SrCaB4C4 (I422)

This crystal was built from SrB2C2 (I4/mcm; itself a constructed crystal) by replacing 50% of the Sr by Ca in an ordered pattern.

How was it computed?
HSE06: hybrid DFT (VASP), gave the structure
G0W0@HSE06: many-body GW (VASP), at the HSE06 geometry
r2SCAN: meta-GGA DFT (VASP), relaxed for itself

Computing times, on virtual CPUs of a shared AMD EPYC server
Method | k-points | One run
HSE06 (VASP) | 3×3×3 | 4.9 min on 2 CPUs
r2SCAN (VASP) | 7×7×7 | 2.2 min on 1 CPU
r2SCAN+rVV10 (VASP) | 7×7×7 | 2.8 min on 2 CPUs
HLE17 (VASP) | 7×7×7 | 19 min on 1 CPU
r2SCANh (VASP) | 3×3×3 | 2 min on 6 CPUs
G0W0@HSE06 (VASP) | 4×4×4 | 73 min on 16 CPUs
evGW0@r2SCAN (VASP) | 4×4×4 | 26 min on 16 CPUs
RPA@r2SCAN (VASP) | n/a | 28 min on 16 CPUs
One run is the wall time to compute the 10-atom cell from scratch, at fixed geometry with those k-points, plus any analysis of its bands, orbitals and charges, which differs between methods. Semilocal runs correct the energies, forces and stresses of HSE06 (VASP) and r2SCANh (VASP) for a coarse k-mesh, and a single run's time leaves them out. The RPA's time for a cell covers about twenty starts of its program, on the primitive cell and several k-meshes, which count as one run.

The G0W0@HSE06 gap is rough, as its basis and k-mesh aren't fully converged. The formation energy's elemental references include diamond-cubic C. The HSE06 k-mesh is coarse, which can put its gap about 0.05 eV off.

Where are the atoms?
The crystal is tetragonal (I422). Its primitive cell in extended XYZ format, in Å:
10
Lattice="-2.6821 2.6821 3.9166 2.6821 -2.6821 3.9166 2.6821 2.6821 -3.9166" pbc="T T T"
B 0.748 3.43 0
B 1.934 -0.748 3.917
B 1.934 0.748 0
B 0.748 1.934 3.917
C -0.851 1.831 3.917
C 3.533 0.851 0
C 0.851 1.831 0
C 1.831 0.851 3.917
Ca 0 0 1.958
Sr 0 0 5.875

What is known of its stability?
At 0 K, PBEsol in the program GPAW finds no imaginary vibration at the zone centre. Its HSE06 energy of mixing from SrB2C2 and CaB2C2 in the I4/mcm structure is +12 meV/atom. The RPA's numerical error is about 5 meV per atom in a crystal with a clear gap and 15 in one without, or at times three times that, so it doesn't resolve smaller differences. In RPA@r2SCAN (VASP), at the HSE06 geometry, this crystal's formation energy from the elements is −0.387 eV/atom, and its energy of mixing from SrB2C2 and CaB2C2 in the I4/mcm structure is 9.9 meV/atom.

What does the calculation predict?
Property | HSE06 | G0W0@HSE06 | r2SCAN
Band gap (eV) | 0.96 | 1.21 | 0.64
Formation energy (eV/atom) | −0.340 | n/a | −0.437
Volume per atom (Å³) | 11.27 | n/a | 11.31
Bulk modulus (GPa) | 139 | n/a | 138
Harmonic-mean electron mass (m_e) | 0.727 | n/a | 0.795

In HSE06 the gap is indirect. The self-consistent evGW0@r2SCAN in the program VASP gives a band gap of 1.06 eV. Local-orbital AM05 in the program SIESTA disagrees on the band gap, giving 0.31 eV.